Relaxed crystal structures

Ca2Ge3O8 (C2/m), relaxed in PBEsol:
{"group": "C2/m", "cell": {"a": 11.103, "b": 5.887, "c": 4.934, "beta": 110.12}, "sites": [["Ca", "4i", 0.2773, 0, 0.8363], ["Ge", "2a", 0, 0, 0], ["Ge", "4h", 0, 0.2638, 0.5], ["O", "4i", 0.0982, 0, 0.404], ["O", "4i", 0.3939, 0, 0.5395], ["O", "8j", 0.0996, 0.2208, 0.8908]]}
